Relaxed structures: C2/c NdNbO4(22-1) on Cmcm La3TaO7(110)

1 cell of NdNbO4(22-1) on 1 of La3TaO7(110), with [1-10] along [1-10]; the film is strained by +1.7% and −1.6% in the plane and +0.5% along its normal. The learned potential PET-MAD placed the film on the substrate, for up to three pairs of terminations. DFT then relaxed up to 6 Å on each side of the interface, with the rest of the substrate held and the rest of the film rigid, and the same atoms of each slab alone.

The interface (18 La, 12 Nb, 12 Nd, 90 O and 6 Ta atoms), relaxed in r2SCAN+rVV10:
138
Lattice="6.7355 0 0 0 7.7489 0 0 0 53.76" pbc="T T F"
O 2.303 1.428 7.17
La 1.176 0.002 8.178
La 4.007 2.03 8.43
O 6.221 1.352 8.811
O 3.35 7.594 9.213
O 3.652 4.165 9.322
O 2.603 1.977 10.644
O 1.033 7.422 10.675
O 1.021 4.251 10.839
La 5.808 5.769 10.864
Ta 2.973 0.011 11.12
La 6.647 1.972 11.129
Ta 2.922 3.9 11.07
O 4.886 0.261 11.517
O 3.245 5.852 11.515
O 4.926 3.628 11.578
O 2.577 0.291 13.021
O 2.667 3.633 13.044
O 6.131 5.842 13.07
O 6.365 1.937 13.484
La 1.692 5.812 13.679
La 5.055 0 14.135
La 5.055 3.875 14.135
La 1.682 1.937 14.591
O 3.745 5.812 14.786
O 3.96 1.937 15.105
O 0.796 4.141 15.321
O 0.796 7.482 15.321
O 0.15 1.937 16.852
O 5.224 4.141 16.876
O 5.224 7.482 16.876
La 3.366 5.812 17.091
Ta 0.423 0 17.257
Ta 0.423 3.875 17.257
La 4.216 1.937 17.423
O 2.358 0.267 17.638
O 2.358 3.608 17.638
O 0.696 5.812 17.662
O 0.05 0.267 19.193
O 0.05 3.608 19.193
O 3.622 5.812 19.408
O 3.837 1.937 19.728
La 5.9 5.812 19.922
La 2.527 0 20.378
La 2.527 3.875 20.378
La 5.89 1.937 20.835
O 1.157 5.763 21.117
O 1.456 1.957 21.448
O 4.959 4.164 21.5
O 4.908 7.514 21.471
O 2.654 7.487 22.87
O 4.341 1.969 23.051
O 2.683 4.11 23.054
Ta 4.586 3.893 23.402
La 0.936 5.831 23.427
Ta 4.663 7.742 23.428
O 6.55 0.367 23.683
La 1.804 1.819 23.658
O 6.549 3.529 23.817
O 5.019 5.846 23.852
O 3.799 0.221 25.145
O 4.254 3.799 25.345
O 1.366 5.311 25.814
La 6.468 3.66 26.222
La 3.562 5.961 26.213
O 0.244 1.76 27.499
O 5.274 4.885 27.762
O 5.117 7.632 28.519
O 2.639 6.306 28.594
O 2.852 1.817 28.66
Nd 0.171 6.037 29.128
O 1.215 3.848 29.199
Nb 3.498 0.173 29.251
Nb 0.495 2.069 29.253
Nd 3.676 3.995 29.251
O 5.502 2.486 29.915
O 1.034 0.36 30.001
O 4.999 5.607 30.553
O 3.691 0.384 31.113
O 0.965 5.561 31.489
O 3.265 3.649 31.566
O 0.708 2.387 31.872
Nd 1.663 0.088 32.329
Nd 5.017 2.032 32.27
Nb 1.588 3.994 32.307
Nb 5.074 5.909 32.373
O 6.013 7.514 32.647
O 3.35 6.151 33.044
O 5.732 4.275 33.074
O 2.936 1.756 33.596
O 1.621 4.246 34.16
O 5.665 1.616 34.622
O 1.299 7.516 34.692
O 5.353 6.237 35.074
Nb 6.322 0.045 35.367
Nb 3.012 1.942 35.445
Nd 6.357 3.902 35.404
Nd 2.978 5.836 35.401
O 3.985 3.498 35.715
O 1.296 2.212 36.113
O 3.689 0.371 36.173
O 0.982 5.484 36.651
O 6.402 0.224 37.215
O 6.08 3.495 37.748
O 3.711 5.343 37.677
O 3.399 2.215 38.129
Nb 4.368 3.772 38.422
Nd 1.024 1.814 38.457
Nb 1.058 5.669 38.5
Nd 4.403 7.629 38.46
O 2.031 7.226 38.771
O 1.735 4.098 39.228
O 6.077 5.939 39.169
O 5.763 1.462 39.706
O 4.448 3.952 40.271
O 1.703 1.409 40.824
O 4.042 7.364 40.917
O 1.409 5.984 41.246
Nb 5.784 1.693 41.576
Nd 5.724 5.596 41.584
Nb 2.327 7.58 41.617
Nd 2.362 3.693 41.658
O 6.692 3.281 41.903
O 6.464 0.129 42.379
O 4.157 2.104 42.412
O 3.67 5.389 42.892
O 2.358 0.203 43.444
O 6.461 5.325 43.926
O 1.921 3.19 44.032
O 6.115 1.879 44.576
Nd 3.798 1.801 44.719
Nd 0.346 7.391 44.708
Nb 0.209 3.613 44.792
Nb 3.814 5.629 44.755
O 4.742 7.229 45.174
O 4.54 3.998 45.34
O 2.187 6.003 45.463
O 0.57 3.731 46.479

The strained slab of C2/c NdNbO4(22-1) alone (12 Nb, 12 Nd and 48 O atoms), relaxed in r2SCAN+rVV10:
72
Lattice="6.7355 0 0 0 7.7489 0 0 0 33.6" pbc="T T F"
O 0.079 2.043 7.375
O 5.218 7.496 8.426
O 2.857 1.751 8.466
O 2.634 6.231 8.647
Nb 3.551 0.112 9.063
Nb 0.373 2.111 9.069
Nd 3.504 3.934 9.175
Nd 0.286 6.108 9.186
O 1.19 3.853 9.35
O 5.384 2.539 9.795
O 0.958 0.402 9.884
O 4.988 5.515 10.38
O 3.67 0.361 10.926
O 3.177 3.632 11.435
O 0.884 5.629 11.448
O 0.626 2.371 11.868
Nd 4.97 2.019 12.135
Nd 1.639 0.125 12.198
Nb 1.497 3.991 12.185
Nb 5.045 5.9 12.206
O 5.962 7.516 12.49
O 5.694 4.278 12.942
O 3.334 6.153 12.894
O 2.911 1.755 13.466
O 1.596 4.245 14.03
O 5.641 1.614 14.492
O 1.274 7.515 14.563
O 5.328 6.235 14.944
Nb 6.297 0.044 15.237
Nb 2.987 1.941 15.316
Nd 6.332 3.901 15.275
Nd 2.953 5.835 15.272
O 3.96 3.497 15.586
O 3.664 0.369 16.044
O 1.271 2.211 15.984
O 0.957 5.482 16.522
O 6.377 0.223 17.086
O 3.686 5.342 17.548
O 6.055 3.493 17.618
O 3.374 2.214 18
Nd 0.999 1.813 18.327
Nb 4.343 3.771 18.293
Nd 4.378 7.628 18.331
Nb 1.033 5.668 18.371
O 2.006 7.224 18.642
O 6.052 5.938 19.039
O 1.71 4.097 19.099
O 5.738 1.461 19.577
O 4.423 3.95 20.141
O 1.678 1.407 20.694
O 4.017 7.363 20.787
O 1.384 5.982 21.117
Nb 5.759 1.692 21.446
Nd 2.337 3.691 21.529
Nd 5.699 5.594 21.454
Nb 2.302 7.579 21.488
O 6.667 3.28 21.774
O 6.439 0.128 22.25
O 4.132 2.102 22.283
O 3.645 5.387 22.763
O 2.333 0.201 23.315
O 6.436 5.324 23.797
O 1.896 3.189 23.902
O 6.09 1.878 24.446
Nd 3.773 1.8 24.59
Nb 3.789 5.628 24.625
Nd 0.321 7.39 24.579
Nb 0.184 3.611 24.663
O 4.717 7.228 25.045
O 4.515 3.997 25.21
O 2.162 6.001 25.334
O 0.545 3.73 26.35

The interface (18 La, 12 Nb, 12 Nd, 90 O and 6 Ta atoms), relaxed in r2SCAN+rVV10:
138
Lattice="6.7355 0 0 0 7.7489 0 0 0 51.2" pbc="T T F"
La 0.929 7.46 6.686
O 6.369 5.897 6.974
O 6.348 1.553 7.177
La 4.2 2.221 7.219
O 3.185 0.122 7.486
O 2.893 4.067 7.555
O 1.021 7.399 9.106
O 2.501 1.979 9.227
La 5.823 5.717 9.159
O 4.817 3.411 9.279
Ta 2.781 3.961 9.449
Ta 2.958 0.047 9.487
La 6.725 1.91 9.567
O 0.909 4.203 9.685
O 4.858 0.313 9.756
O 3.28 5.848 9.779
O 2.607 0.252 11.405
O 2.892 3.675 11.458
O 6.103 5.85 11.557
O 6.365 1.937 11.904
La 1.692 5.812 12.099
La 5.055 0 12.555
La 5.055 3.875 12.555
La 1.682 1.937 13.011
O 3.745 5.812 13.206
O 3.96 1.937 13.525
O 0.796 4.141 13.741
O 0.796 7.482 13.741
O 0.15 1.937 15.272
O 5.224 4.141 15.296
O 5.224 7.482 15.296
La 3.366 5.812 15.51
Ta 0.423 0 15.677
Ta 0.423 3.875 15.677
La 4.216 1.937 15.843
O 2.358 0.267 16.058
O 2.358 3.608 16.058
O 0.696 5.812 16.082
O 0.05 0.267 17.613
O 0.05 3.608 17.613
O 3.622 5.812 17.828
O 3.837 1.937 18.147
La 5.9 5.812 18.342
La 2.527 0 18.798
La 2.527 3.875 18.798
La 5.89 1.937 19.255
O 1.194 5.86 19.464
O 4.885 4.116 19.808
O 1.477 1.911 19.879
O 4.808 7.51 20.03
O 2.645 4.251 21.44
O 4.241 1.962 21.514
Ta 4.547 3.938 21.733
La 0.77 5.926 21.746
Ta 4.71 0.114 22.029
O 6.588 0.458 22.014
O 2.71 7.438 22.047
O 6.5 3.573 22.074
O 4.995 5.845 22.208
La 1.761 1.958 22.285
O 4.144 3.687 23.612
O 4.546 0.173 24.044
O 1.006 5.589 24.046
La 3.236 5.847 24.141
La 6.379 3.797 24.495
O 1.405 2.367 24.76
O 4.892 5.234 25.797
O 2.808 6.704 26.382
Nd 4.838 0.277 26.624
O 0.396 0.203 26.754
O 0.586 4.574 26.812
O 5.62 2.646 26.871
Nd 1.466 2.34 27.006
Nb 1.21 6.315 27.197
Nb 5.035 4.411 27.439
O 3.254 4.06 27.824
O 5.621 6.219 28.031
O 3.014 0.95 28.286
O 1.57 6.212 29.018
O 5.59 1.005 29.414
O 1.13 2.87 29.433
O 5.304 4.138 29.633
Nb 2.975 0.664 30.131
Nb 6.216 2.532 30.205
Nd 2.832 4.496 30.18
Nd 6.269 6.537 30.247
O 3.868 6.809 30.522
O 1.263 0.444 30.889
O 3.606 2.274 30.927
O 0.802 4.793 31.494
O 6.222 2.303 32.058
O 3.531 4.934 32.52
O 5.9 6.782 32.591
O 3.219 0.313 32.973
Nd 0.844 0.714 33.3
Nd 4.223 2.648 33.303
Nb 0.878 4.607 33.344
Nb 4.188 6.504 33.266
O 1.851 3.051 33.614
O 5.898 4.338 34.012
O 1.555 6.179 34.072
O 5.584 1.066 34.55
O 4.268 6.325 35.114
O 1.577 1.207 35.576
O 3.946 3.055 35.646
O 1.265 4.335 36.028
Nb 2.234 2.777 36.321
Nb 5.659 0.88 36.399
Nd 5.626 4.735 36.356
Nd 2.269 6.669 36.359
O 6.632 7.073 36.67
O 3.943 0.61 37.067
O 6.336 2.451 37.127
O 3.629 5.088 37.605
O 2.314 2.598 38.169
O 6.305 5.141 38.722
O 1.908 6.934 38.815
O 6.011 0.566 39.145
Nd 3.59 0.954 39.483
Nb 3.65 4.856 39.475
Nb 0.193 6.718 39.516
Nd 0.228 2.857 39.557
O 4.558 3.269 39.802
O 2.023 4.446 40.311
O 4.33 6.42 40.278
O 1.536 1.161 40.791
O 0.224 6.347 41.343
O 4.327 1.224 41.825
O 6.523 3.36 41.931
O 3.981 4.67 42.474
Nd 1.664 4.748 42.618
Nd 4.947 6.907 42.607
Nb 1.68 0.92 42.653
Nb 4.81 2.937 42.691
O 2.608 7.069 43.073
O 2.406 2.551 43.238
O 0.053 0.547 43.362
O 5.171 2.818 44.378

The interface (18 La, 12 Nb, 12 Nd, 90 O and 6 Ta atoms), relaxed in r2SCAN+rVV10:
138
Lattice="6.7355 0 0 0 7.7489 0 0 0 53.76" pbc="T T F"
O 2.215 6.614 6.757
La 3.994 5.746 7.685
La 1.134 7.738 8.169
O 6.074 6.452 8.396
O 3.242 7.333 9.214
O 3.622 4.261 9.31
O 2.471 1.951 10.71
O 0.943 7.537 10.682
La 5.865 5.791 10.8
O 0.991 4.189 10.857
Ta 2.94 0.029 11.108
Ta 2.91 3.84 11.066
La 6.596 2.006 11.242
O 4.851 0.316 11.443
O 3.149 5.845 11.534
O 4.888 3.607 11.584
O 2.59 0.274 13.027
O 2.652 3.614 13.042
O 6.13 5.863 13.108
O 6.365 1.937 13.486
La 1.692 5.812 13.68
La 5.055 0 14.136
La 5.055 3.875 14.136
La 1.682 1.937 14.593
O 3.745 5.812 14.787
O 3.96 1.937 15.107
O 0.796 4.141 15.322
O 0.796 7.482 15.322
O 0.15 1.937 16.853
O 5.224 4.141 16.877
O 5.224 7.482 16.877
La 3.366 5.812 17.092
Ta 0.423 0 17.258
Ta 0.423 3.875 17.258
La 4.216 1.937 17.424
O 2.358 0.267 17.639
O 2.358 3.608 17.639
O 0.696 5.812 17.663
O 0.05 0.267 19.194
O 0.05 3.608 19.194
O 3.622 5.812 19.41
O 3.837 1.937 19.729
La 5.9 5.812 19.924
La 2.527 0 20.38
La 2.527 3.875 20.38
La 5.89 1.937 20.836
O 1.154 5.772 21.156
O 1.449 2.014 21.424
O 4.98 4.142 21.525
O 4.913 7.486 21.453
O 2.673 7.505 22.834
O 4.438 1.97 22.999
O 2.744 4.168 23.186
Ta 4.654 3.883 23.446
La 1.021 5.898 23.358
Ta 4.658 7.689 23.405
O 6.559 0.336 23.662
La 1.731 1.902 23.732
O 5.081 5.827 23.819
O 6.655 3.689 23.91
O 3.757 0.343 25.082
O 4.396 3.411 25.379
O 1.442 2.436 26.283
La 6.475 3.914 26.371
La 3.588 1.7 26.807
O 0.073 5.811 27.833
O 5.249 2.953 28.163
O 4.931 0.161 28.828
O 2.722 5.936 28.995
O 2.498 1.44 29.116
Nd 0.056 1.734 29.563
Nb 0.338 5.635 29.599
Nd 3.578 3.778 29.681
Nb 3.358 7.549 29.671
O 1.131 3.907 29.766
O 5.35 5.287 30.326
O 0.874 7.339 30.362
O 4.873 2.121 30.96
O 3.552 7.315 31.518
O 0.808 2.15 31.934
O 3.144 4.075 31.989
O 0.566 5.349 32.341
Nb 1.455 3.738 32.713
Nd 4.89 5.696 32.699
Nd 1.519 7.629 32.734
Nb 4.95 1.823 32.787
O 5.876 0.209 33.058
O 3.228 1.561 33.447
O 5.591 3.456 33.494
O 2.812 5.976 34.004
O 1.496 3.486 34.568
O 5.541 6.117 35.03
O 1.174 0.216 35.1
O 5.229 1.496 35.482
Nd 2.854 1.896 35.809
Nd 6.232 3.83 35.813
Nb 6.198 7.687 35.775
Nb 2.887 5.79 35.853
O 3.861 4.234 36.124
O 1.172 5.521 36.521
O 3.564 7.362 36.581
O 0.858 2.249 37.059
O 6.278 7.508 37.623
O 3.587 2.389 38.086
O 5.956 4.238 38.156
O 3.274 5.517 38.538
Nb 4.244 3.96 38.831
Nd 4.278 0.103 38.868
Nb 0.933 2.063 38.909
Nd 0.9 5.918 38.865
O 1.907 0.507 39.179
O 5.953 1.793 39.577
O 1.61 3.634 39.637
O 5.639 6.27 40.115
O 4.323 3.781 40.679
O 1.579 6.324 41.232
O 3.918 0.368 41.325
O 1.285 1.749 41.654
Nb 2.203 0.152 42.025
Nd 5.599 2.137 41.992
Nb 5.66 6.039 41.984
Nd 2.238 4.04 42.066
O 6.568 4.451 42.312
O 4.032 5.629 42.821
O 6.339 7.603 42.788
O 3.546 2.344 43.3
O 2.234 7.53 43.852
O 6.336 2.407 44.334
O 1.797 4.542 44.44
O 5.991 5.853 44.984
Nd 0.221 0.341 45.117
Nd 3.674 5.931 45.127
Nb 3.689 2.103 45.163
Nb 0.084 4.12 45.2
O 4.618 0.503 45.583
O 4.416 3.734 45.748
O 2.062 1.73 45.871
O 0.445 4.001 46.888
